Relaxed surfaces of Ca3Al3N5 (P-1)

Miller indices refer to the conventional cell with roughly a = 5.6 Å, b = 6.9 Å, c = 8.3 Å, alpha = 108.3°, beta = 104.5°, gamma = 95.8°. A slab's termination, or an adsorbate's site, needn't be the most stable one. Unless it was free, the lattice is the bulk crystal's, which may come from another functional.

A (001) slab (12 Al, 12 Ca and 20 N atoms), relaxed in r2SCAN:
44
Lattice="5.6257 0 0 -0.7045 6.8653 0 0 0 29.7751" pbc="T T F"
N -0.5 6.828 7.742
Al 4.862 1.439 7.974
Ca -0.15 4.776 8.355
N 3.182 1.561 8.483
Al 1.562 0.748 8.76
N 0.4 2.343 9.162
Ca 2.477 3.417 9.686
Ca 3.529 6.81 10.145
N 1.205 6.375 10.204
N 4.373 4.526 10.437
Al 5.261 2.881 10.803
Al 0.27 5.263 11.339
N 1.135 3.598 11.808
N 4.229 1.769 11.881
Ca 1.895 1.202 12.045
Ca 3.202 4.461 12.646
N -0.492 6.084 12.83
Al 4.633 0.619 13.282
Ca 0.191 3.495 14.046
N 2.289 6.807 14.003
Al 0.418 6.586 14.379
N 0.119 1.268 14.732
N 3.52 3.994 15.043
Al 2.517 5.54 15.396
Ca 3.448 1.766 15.729
N 0.646 5.32 15.772
Al 4.632 4.642 16.493
N 3.426 6.042 16.946
Ca 0.437 0.8 17.129
Ca 1.745 4.059 17.73
N 5.036 3.492 17.894
N 2.504 1.663 17.967
Al 2.664 6.864 18.436
Al 4.004 2.38 18.972
N 4.892 0.735 19.338
Ca 5.032 5.317 19.63
N 1.73 5.751 19.571
Ca 1.162 1.844 20.089
N 3.239 2.918 20.614
Al 2.077 4.513 21.015
N 0.457 3.7 21.292
Ca 3.79 0.485 21.42
Al 4.403 3.823 21.801
N 3.435 5.298 22.033

A (001) slab (18 Al, 18 Ca and 30 N atoms), relaxed in r2SCAN with the first 30 atoms held:
66
Lattice="5.6257 0 0 -0.7045 6.8653 0 0 0 37.2816" pbc="T T F"
N 2.293 6.82 14.032
Ca 0.231 3.459 14.084
Al 0.422 6.584 14.357
N 0.108 1.241 14.759
N 3.531 4.02 15.016
Al 2.513 5.543 15.418
Ca 3.408 1.802 15.691
N 0.642 5.307 15.743
Al 4.636 4.626 16.465
N 3.416 5.974 17.024
Ca 0.386 0.812 17.132
N 5.051 3.428 17.816
Ca 1.705 4.036 17.761
N 2.46 1.66 17.876
Al 3.266 0.03 18.413
Al 3.931 2.408 18.869
N 4.738 0.778 19.406
Ca 4.788 5.267 19.521
N 1.442 5.875 19.466
Ca 1.186 1.626 20.15
N 3.076 3.329 20.258
Al 1.857 4.677 20.817
N 0.225 3.996 21.539
Ca 3.789 0.636 21.59
Al 3.98 3.761 21.863
N 2.961 5.283 22.265
N 1.464 1.197 22.523
Al 0.445 2.719 22.925
N 4.2 2.484 23.249
Ca 0.636 5.845 23.198
N -0.461 6.817 7.741
Al 4.897 1.422 7.992
Ca -0.125 4.764 8.358
N 3.216 1.557 8.495
Al 1.602 0.73 8.765
N 0.433 2.31 9.196
Ca 2.499 3.413 9.697
N 1.248 6.341 10.196
Ca 3.569 6.8 10.168
N 4.401 4.516 10.433
Al 5.277 2.873 10.819
Al 0.296 5.251 11.342
N 1.148 3.59 11.832
N 4.226 1.778 11.896
Ca 1.905 1.195 12.022
Ca 3.228 4.454 12.651
N -0.482 6.115 12.797
Al 4.632 0.623 13.291
Al 2.566 1.815 23.991
N 1.349 3.188 24.485
Ca 3.264 4.849 24.631
Ca 5.292 1.243 25.26
N 2.971 0.66 25.385
N -0.281 5.714 25.45
Al 0.571 4.053 25.94
Al 1.215 6.43 26.462
N 2.092 4.788 26.849
Ca 2.924 2.504 27.114
N 5.245 2.962 27.085
Ca 3.994 5.89 27.585
N 1.139 0.128 28.086
Al -0.03 1.708 28.516
N 3.981 0.881 28.786
Ca 0.992 4.539 28.924
Al 2.3 1.016 29.29
N 1.328 2.487 29.54
